Relaxed point defects in LaPb3Mo4NO15 (P1)

Each is one defect in a periodic cell, named by the atoms that it adds and removes. Nearby atoms may have rearranged, and its site needn't be the most stable one. Unless it was free, the lattice is the bulk crystal's, which may come from another functional.

One interstitial H atom (HLa4Mo16N4O60Pb12, charge -1), loosely relaxed in r2SCAN+rVV10:
97
Lattice="-10.8565 -0.035 0.0176 -0.0195 0.0179 11.9636 -5.3933 10.7316 0.025" pbc="T T T"
O -6.747 0.44 0.504
O -4.206 2.248 0.46
O -12.097 5.792 0.517
O -6.68 5.838 0.51
O -9.464 7.545 0.541
O -9.379 2.191 0.625
O -4.057 7.515 0.605
O -1.858 0.786 0.878
Mo -10.929 1.303 1.298
Mo -5.459 1.342 1.451
La -8.151 4.015 1.509
La -2.642 3.97 1.487
Mo -10.809 6.704 1.459
Mo -5.39 6.656 1.52
La -13.535 9.358 1.491
La -8.055 9.438 1.561
N -15.685 10.671 2.189
N -4.662 0.146 2.423
O -11.575 2.739 2.379
O -6.303 2.577 2.502
N -4.635 5.406 2.46
N -10.042 5.517 2.472
O -11.679 7.961 2.467
O -6.277 7.873 2.563
O -7.519 0.04 3.441
O -8.875 2.691 3.538
O -3.424 2.668 3.476
O -12.834 5.387 3.469
O -7.403 5.374 3.493
O -14.3 8.013 3.488
O -8.885 8.083 3.507
O -2.024 0.004 3.609
Pb -10.846 4.035 4.326
Pb -5.412 4.041 4.399
Mo -13.576 6.684 4.443
Mo -8.136 6.725 4.412
Pb -10.824 9.425 4.4
Pb -5.401 9.418 4.393
Mo -8.16 1.353 4.467
Mo -2.764 1.351 4.496
O -9.451 0.631 5.432
O -9.377 6.02 5.441
O -3.977 5.988 5.427
O -12.316 7.397 5.444
O -6.878 7.425 5.427
O -4.062 0.657 5.476
O -6.875 2.013 5.472
O -1.506 2.08 5.484
O -9.395 3.289 6.542
O -3.996 3.277 6.538
O -12.32 4.775 6.523
O -14.83 8.594 6.496
O -9.429 8.675 6.505
O -12.281 10.119 6.504
O -6.867 10.158 6.513
O -6.87 4.764 6.551
Pb -10.875 1.339 7.473
Pb -5.446 1.337 7.512
Mo -8.139 4.025 7.539
Mo -2.712 4.043 7.495
Pb -10.84 6.701 7.462
Pb -5.429 6.681 7.462
Mo -13.552 9.35 7.469
Mo -8.136 9.392 7.486
O -7.394 8.082 8.422
O -14.316 10.602 8.448
O -7.381 2.735 8.489
O -1.934 2.788 8.473
O -8.887 5.311 8.532
O -3.474 5.31 8.486
O -12.811 8.079 8.469
O -8.874 10.637 8.509
O -10.099 2.835 9.519
O -11.611 5.291 9.541
O -10.08 8.109 9.55
O -6.054 10.579 9.456
O -4.68 2.748 9.585
O -6.162 5.19 9.575
O -4.81 7.993 9.553
O -11.596 10.563 9.594
Mo -10.83 4.064 10.537
Pb -13.565 6.691 10.528
Pb -8.072 6.732 10.508
Mo -5.284 9.396 10.511
Pb -8.181 1.348 10.582
Pb -2.674 1.307 10.603
Mo -5.4 3.985 10.607
Mo -10.806 9.345 10.583
O -14.58 9.883 11.248
O -12.087 3.238 11.504
O -9.512 4.849 11.471
O -4.075 4.819 11.488
O -9.507 10.157 11.507
H -10.895 0.798 11.596
O -6.717 3.232 11.57
O -12.036 8.532 11.593
O -6.567 8.833 11.621

One interstitial H atom (HLa8Mo32N8O120Pb24, charge +1), loosely relaxed in r2SCAN+rVV10:
193
Lattice="10.8215 -10.714 -0.0338 10.8915 10.7841 -0.0014 -0.0545 -10.7311 11.9474" pbc="T T T"
O 20.421 0.619 0.442
O 12.12 -8.547 0.521
O 9.546 -4.883 0.484
O 14.966 -4.866 0.486
O 6.77 -3.181 0.517
O 12.185 -3.164 0.516
O 17.61 -3.135 0.509
O 4.134 0.482 0.489
O 9.564 0.503 0.493
O 14.992 0.517 0.483
O 6.774 2.21 0.534
O 12.203 2.227 0.519
O 17.628 2.237 0.503
O 9.584 5.909 0.513
O 15.012 5.893 0.491
O 12.241 7.61 0.527
Mo 10.794 -9.374 1.393
Mo 5.44 -4.041 1.441
Mo 10.856 -4.024 1.442
Mo 16.277 -3.999 1.434
Mo 10.873 1.368 1.448
Mo 16.299 1.381 1.436
La 8.111 -6.669 1.463
La 13.578 -6.659 1.48
La 2.825 -1.371 1.47
La 8.163 -1.31 1.483
La 13.579 -1.291 1.473
La 18.943 -1.301 1.478
Mo 5.44 1.35 1.453
La 8.181 4.073 1.49
La 13.594 4.087 1.487
Mo 10.9 6.77 1.455
H 11.002 -11.647 2.075
N 11.537 -10.785 2.323
O 9.996 -8.149 2.423
O 15.399 -8.11 2.437
N 6.199 -5.259 2.421
N 11.62 -5.246 2.42
N 17.042 -5.211 2.416
O 15.433 -2.736 2.448
O 20.898 -2.622 2.405
N 6.193 0.125 2.428
N 11.635 0.15 2.427
N 17.059 0.16 2.419
O 15.45 2.645 2.444
N 11.65 5.558 2.444
O 4.601 -2.776 2.462
O 10.007 -2.76 2.453
O 10.024 2.636 2.458
O 8.838 -10.686 3.42
O 12.731 -8.117 3.378
O 7.388 -8.027 3.439
O 8.849 -5.319 3.447
O 14.265 -5.308 3.446
O 12.818 -2.638 3.447
O 18.249 -2.613 3.449
O 14.288 0.084 3.445
O 3.421 -5.324 3.456
O 1.977 -2.656 3.474
O 7.394 -2.652 3.456
O 3.408 0.027 3.467
O 8.858 0.072 3.451
O 7.407 2.733 3.458
O 12.835 2.751 3.457
O 8.884 5.468 3.461
Mo 8.088 -9.379 4.385
Mo 13.499 -9.38 4.395
Pb 5.416 -6.669 4.38
Pb 10.848 -6.623 4.395
Pb 16.276 -6.638 4.362
Mo 2.677 -4.008 4.414
Mo 8.106 -3.999 4.401
Mo 13.526 -3.981 4.396
Mo 18.952 -3.958 4.401
Pb 5.451 -1.296 4.401
Pb 10.86 -1.268 4.375
Pb 16.268 -1.248 4.382
Mo 8.118 1.388 4.407
Mo 13.546 1.402 4.399
Pb 10.885 4.108 4.386
Pb 10.804 -12.08 4.568
O 9.327 -14.041 5.411
O 6.826 -10.092 5.395
O 12.233 -10.102 5.4
O 3.914 -8.691 5.412
O 9.351 -8.685 5.391
O 14.75 -8.646 5.383
O 1.406 -4.714 5.421
O 6.841 -4.711 5.406
O 12.259 -4.694 5.402
O 17.689 -4.68 5.394
O 3.935 -3.314 5.428
O 9.362 -3.304 5.413
O 14.785 -3.288 5.403
O 6.851 0.673 5.411
O 12.283 0.687 5.406
O 9.375 2.082 5.418
O 12.239 -12.804 6.498
O 9.367 -11.308 6.495
O 14.783 -11.29 6.48
O 6.842 -7.435 6.488
O 12.267 -7.425 6.464
O 17.689 -7.397 6.468
O 3.954 -5.952 6.5
O 9.387 -5.938 6.49
O 14.808 -5.92 6.48
O 20.231 -5.893 6.465
O 6.858 -2.06 6.495
O 12.284 -2.043 6.484
O 17.712 -2.026 6.488
O 9.396 -0.557 6.493
O 14.826 -0.543 6.487
O 12.301 3.339 6.495
Pb 10.8 -14.769 7.448
Pb 5.388 -9.37 7.426
Pb 10.81 -9.337 7.448
Pb 16.231 -9.337 7.406
Mo 18.959 -6.641 7.442
Pb 5.406 -4.006 7.443
Pb 10.826 -3.981 7.434
Pb 16.248 -3.972 7.426
Pb 10.847 1.392 7.431
Mo 8.085 -12.061 7.473
Mo 13.522 -12.038 7.467
Mo 2.682 -6.7 7.475
Mo 8.111 -6.682 7.467
Mo 13.535 -6.67 7.451
Mo 8.127 -1.304 7.472
Mo 13.554 -1.293 7.462
O 12.744 -16.147 8.432
O 8.85 -13.33 8.447
O 14.286 -13.304 8.449
O 12.762 -10.767 8.443
O 18.179 -10.743 8.412
O 14.29 -7.938 8.437
O 19.72 -7.913 8.428
O 12.774 -5.399 8.433
O 18.203 -5.373 8.429
O 14.315 -2.563 8.445
O 12.796 -0.02 8.447
O 7.327 -10.791 8.454
O 3.441 -7.977 8.453
O 8.869 -7.954 8.451
O 7.357 -5.408 8.451
O 8.887 -2.571 8.46
O 10.047 -16.194 9.506
O 6.129 -13.305 9.496
O 11.541 -13.294 9.51
O 4.64 -10.834 9.514
O 10.064 -10.819 9.517
O 15.492 -10.802 9.503
O 0.699 -7.959 9.539
O 6.127 -7.932 9.528
O 11.559 -7.91 9.518
O 16.973 -7.896 9.496
O 4.654 -5.463 9.537
O 10.083 -5.437 9.528
O 15.502 -5.423 9.512
O 6.149 -2.56 9.533
O 11.572 -2.553 9.511
O 10.1 -0.053 9.519
Pb 2.706 -9.399 10.431
Pb 18.918 -9.316 10.381
Pb 13.551 -3.983 10.448
Mo 10.789 -17.432 10.514
Pb 8.098 -14.74 10.455
Pb 13.52 -14.729 10.453
Mo 5.4 -12.069 10.513
Mo 10.811 -12.055 10.525
Mo 16.235 -12.039 10.512
Pb 8.116 -9.361 10.472
Pb 13.536 -9.35 10.463
Mo 5.4 -6.696 10.546
Mo 10.831 -6.671 10.534
Mo 16.247 -6.659 10.518
Pb 8.134 -3.988 10.469
Mo 10.856 -1.294 10.514
O 9.506 -18.224 11.488
O 6.669 -16.659 11.456
O 12.102 -16.67 11.464
O 4.122 -12.873 11.484
O 9.527 -12.844 11.496
O 14.953 -12.828 11.486
O 1.272 -11.301 11.46
O 6.701 -11.291 11.463
O 12.122 -11.273 11.465
O 17.549 -11.253 11.451
O 4.108 -7.485 11.514
O 9.543 -7.452 11.506
O 14.966 -7.445 11.491
O 6.711 -5.906 11.482
O 12.14 -5.886 11.475
O 9.572 -2.032 11.525

One interstitial H atom (HLa4Mo16N4O60Pb12, charge +1), loosely relaxed in HSE06:
97
Lattice="-10.8565 -0.035 0.0176 -0.0195 0.0179 11.9636 -5.3933 10.7316 0.025" pbc="T T T"
O -6.722 0.473 0.526
O -1.283 0.561 0.489
O -9.564 2.132 0.586
O -4.084 2.158 0.553
O -12.123 5.806 0.557
O -6.697 5.869 0.563
O -9.468 7.491 0.584
O -4.04 7.546 0.566
Mo -10.884 1.311 1.44
Mo -5.415 1.324 1.471
La -8.081 4.031 1.532
La -2.712 4.059 1.497
Mo -10.801 6.638 1.492
Mo -5.381 6.73 1.485
La -13.415 9.332 1.51
La -8.158 9.354 1.531
H -5.205 9.803 2.13
N -4.682 0.102 2.432
N -15.543 10.641 2.381
O -11.678 2.53 2.457
O -6.252 2.589 2.471
N -10.06 5.436 2.468
N -4.648 5.524 2.463
O -11.623 7.917 2.485
O -6.193 8.046 2.454
O -2.017 0.036 3.447
O -8.923 2.567 3.424
O -7.457 0.002 3.483
O -3.424 2.693 3.461
O -12.843 5.37 3.493
O -7.416 5.408 3.495
O -14.245 8.037 3.507
O -8.84 8.036 3.503
Mo -8.179 1.306 4.431
Mo -2.743 1.343 4.399
Pb -10.838 4.056 4.432
Pb -5.383 4.07 4.4
Mo -13.571 6.69 4.437
Mo -8.151 6.704 4.45
Pb -10.82 9.41 4.436
Pb -5.412 9.374 4.628
O -9.434 0.609 5.434
O -4.003 0.654 5.398
O -6.939 2.026 5.414
O -1.492 2.011 5.402
O -9.41 6.003 5.436
O -3.982 6.044 5.416
O -12.326 7.36 5.45
O -6.899 7.393 5.448
O -9.414 3.288 6.539
O -3.976 3.31 6.53
O -12.297 4.726 6.546
O -6.883 4.753 6.544
O -14.836 8.636 6.588
O -9.379 8.651 6.558
O -12.301 10.115 6.552
O -6.853 10.122 6.561
Pb -5.449 1.357 7.432
Pb -10.867 1.355 7.487
Mo -8.146 4.02 7.511
Mo -2.71 4.04 7.495
Pb -10.845 6.695 7.49
Pb -5.411 6.677 7.508
Mo -13.551 9.381 7.535
Mo -8.125 9.391 7.533
O -7.401 2.749 8.476
O -1.972 2.77 8.468
O -8.881 5.285 8.486
O -3.448 5.309 8.467
O -12.796 8.127 8.505
O -7.379 8.136 8.505
O -14.283 10.649 8.507
O -8.875 10.667 8.488
O -10.133 2.777 9.599
O -4.714 2.786 9.575
O -11.574 5.236 9.607
O -6.148 5.249 9.59
O -4.69 8.143 9.578
O -10.094 8.157 9.558
O -11.556 10.623 9.585
O -6.12 10.635 9.578
Pb -2.752 1.372 10.434
Pb -8.117 1.32 10.473
Pb -13.547 6.688 10.523
Pb -8.108 6.706 10.536
Mo -10.844 4.009 10.603
Mo -5.421 4.02 10.584
Mo -10.814 9.383 10.56
Mo -5.388 9.4 10.565
O -6.705 3.264 11.549
O -9.533 4.763 11.54
O -4.115 4.792 11.509
O -12.076 8.597 11.532
O -14.938 10.125 11.51
O -9.516 10.137 11.506
O -12.115 3.229 11.57
O -6.669 8.682 11.566

One interstitial H atom (HLa4Mo16N4O60Pb12, charge -1), loosely relaxed in HSE06:
97
Lattice="-10.8565 -0.035 0.0176 -0.0195 0.0179 11.9636 -5.3933 10.7316 0.025" pbc="T T T"
O -6.749 0.447 0.523
O -4.208 2.235 0.477
O -12.097 5.801 0.535
O -6.682 5.847 0.529
O -9.388 2.177 0.628
O -9.461 7.535 0.557
O -4.06 7.502 0.617
O -1.839 0.795 0.876
Mo -10.927 1.309 1.316
Mo -5.463 1.342 1.453
La -8.151 3.997 1.503
La -2.632 3.958 1.487
Mo -10.809 6.706 1.459
Mo -5.39 6.658 1.521
La -13.528 9.352 1.484
La -8.05 9.462 1.555
N -15.691 10.684 2.178
N -4.678 0.157 2.411
O -11.564 2.75 2.368
N -4.652 5.417 2.45
O -6.292 2.576 2.493
N -10.055 5.53 2.457
O -6.265 7.88 2.548
O -11.665 7.961 2.457
O -7.543 0.038 3.438
O -8.86 2.691 3.535
O -3.408 2.666 3.472
O -12.857 5.387 3.463
O -7.426 5.381 3.483
O -14.285 8.014 3.482
O -8.865 8.086 3.497
O -2.039 0.002 3.608
Pb -10.849 4.03 4.295
Mo -8.162 1.354 4.449
Pb -5.414 4.041 4.375
Mo -13.578 6.685 4.424
Mo -8.137 6.73 4.397
Pb -10.818 9.428 4.382
Pb -5.401 9.419 4.377
Mo -2.761 1.35 4.476
O -9.448 0.657 5.406
O -4.055 0.685 5.449
O -6.885 1.985 5.447
O -9.372 6.049 5.414
O -3.974 6.013 5.399
O -12.326 7.371 5.419
O -6.887 7.402 5.406
O -1.513 2.054 5.459
O -12.327 4.759 6.54
O -14.826 8.612 6.512
O -9.423 8.693 6.52
O -12.287 10.1 6.519
O -6.874 10.143 6.53
O -9.39 3.307 6.557
O -3.99 3.296 6.552
O -6.875 4.75 6.562
Pb -10.876 1.338 7.468
Pb -5.445 1.338 7.507
Mo -8.135 4.026 7.54
Mo -2.713 4.043 7.501
Pb -10.84 6.702 7.46
Pb -5.428 6.683 7.461
Mo -13.553 9.349 7.474
Mo -8.136 9.392 7.49
O -7.41 8.087 8.414
O -14.3 10.601 8.435
O -7.394 2.742 8.479
O -1.949 2.793 8.465
O -8.87 5.306 8.517
O -3.46 5.305 8.478
O -12.824 8.085 8.461
O -8.857 10.632 8.5
O -10.118 2.841 9.539
O -6.026 10.568 9.48
O -4.698 2.751 9.609
O -6.139 5.18 9.604
O -11.59 5.284 9.565
O -4.836 7.996 9.58
O -10.097 8.114 9.575
O -11.575 10.555 9.62
Mo -10.827 4.063 10.546
Pb -13.569 6.688 10.539
Pb -8.076 6.723 10.517
Mo -5.286 9.389 10.526
Pb -8.182 1.345 10.603
Pb -2.676 1.304 10.627
Mo -5.396 3.98 10.621
Mo -10.803 9.343 10.595
O -14.591 9.869 11.253
O -12.083 3.253 11.503
O -9.514 4.831 11.473
O -4.074 4.799 11.493
O -9.505 10.138 11.507
H -10.896 0.792 11.613
O -6.714 3.247 11.571
O -12.033 8.546 11.595
O -6.564 8.841 11.626

One interstitial H atom (HLa4Mo16N4O60Pb12, atomic moments summing to 0.9 μB), loosely relaxed in HSE06:
97
Lattice="-10.8565 -0.035 0.0176 -0.0195 0.0179 11.9636 -5.3933 10.7316 0.025" pbc="T T T"
O -6.711 0.468 0.53
O -6.691 5.831 0.538
O -1.352 0.509 0.566
O -9.456 2.123 0.57
O -4.088 2.173 0.558
O -12.123 5.823 0.557
O -9.47 7.497 0.576
O -4.046 7.534 0.574
Mo -5.415 1.33 1.478
Mo -10.868 1.394 1.458
La -8.093 4.009 1.519
La -2.701 4.055 1.519
Mo -10.802 6.658 1.494
Mo -5.386 6.694 1.477
La -13.447 9.352 1.527
La -8.109 9.397 1.527
H -5.165 9.819 1.869
N -4.675 0.116 2.439
N -15.557 10.58 2.359
O -11.775 2.569 2.512
O -6.267 2.582 2.484
N -10.066 5.441 2.456
N -4.653 5.494 2.461
O -11.626 7.929 2.495
O -6.23 7.964 2.462
O -8.942 2.558 3.418
O -7.445 0.008 3.488
O -2.037 0.028 3.488
O -3.475 2.705 3.479
O -12.843 5.38 3.504
O -7.437 5.381 3.497
O -14.25 8.026 3.511
O -8.844 8.042 3.5
Mo -8.177 1.311 4.428
Mo -2.747 1.366 4.403
Pb -10.859 4.041 4.406
Pb -5.402 4.069 4.406
Mo -8.161 6.699 4.439
Pb -10.798 9.413 4.432
Mo -13.566 6.694 4.454
Pb -5.378 9.441 4.453
O -9.435 0.612 5.423
O -4.001 0.677 5.407
O -6.947 2.043 5.415
O -1.505 2.037 5.418
O -9.426 6.013 5.432
O -3.974 6.039 5.426
O -6.916 7.37 5.442
O -12.318 7.373 5.457
O -9.415 3.279 6.539
O -12.307 4.742 6.545
O -6.89 4.757 6.546
O -12.289 10.132 6.548
O -3.985 3.314 6.552
O -14.803 8.629 6.565
O -9.383 8.661 6.559
O -6.855 10.133 6.567
Pb -10.877 1.334 7.483
Pb -5.431 1.357 7.469
Mo -8.149 4.016 7.509
Mo -2.708 4.047 7.506
Pb -10.837 6.702 7.483
Pb -5.415 6.709 7.484
Mo -13.541 9.383 7.524
Mo -8.12 9.397 7.531
O -7.397 2.752 8.473
O -1.96 2.788 8.476
O -8.889 5.277 8.489
O -3.443 5.32 8.477
O -12.785 8.133 8.503
O -7.37 8.135 8.501
O -14.297 10.642 8.489
O -8.863 10.664 8.496
O -10.138 2.769 9.597
O -4.708 2.796 9.582
O -11.572 5.237 9.611
O -6.141 5.251 9.592
O -10.091 8.145 9.574
O -4.694 8.13 9.562
O -11.539 10.612 9.588
O -6.111 10.629 9.592
Pb -8.14 1.327 10.529
Pb -13.542 6.695 10.533
Pb -8.101 6.707 10.533
Pb -2.682 1.338 10.557
Mo -10.835 4.008 10.598
Mo -5.413 4.023 10.589
Mo -10.806 9.379 10.571
Mo -5.378 9.383 10.563
O -6.695 3.249 11.547
O -9.524 4.767 11.523
O -4.1 4.795 11.51
O -12.079 8.607 11.539
O -14.904 10.088 11.483
O -9.507 10.14 11.515
O -12.094 3.233 11.591
O -6.652 8.645 11.559
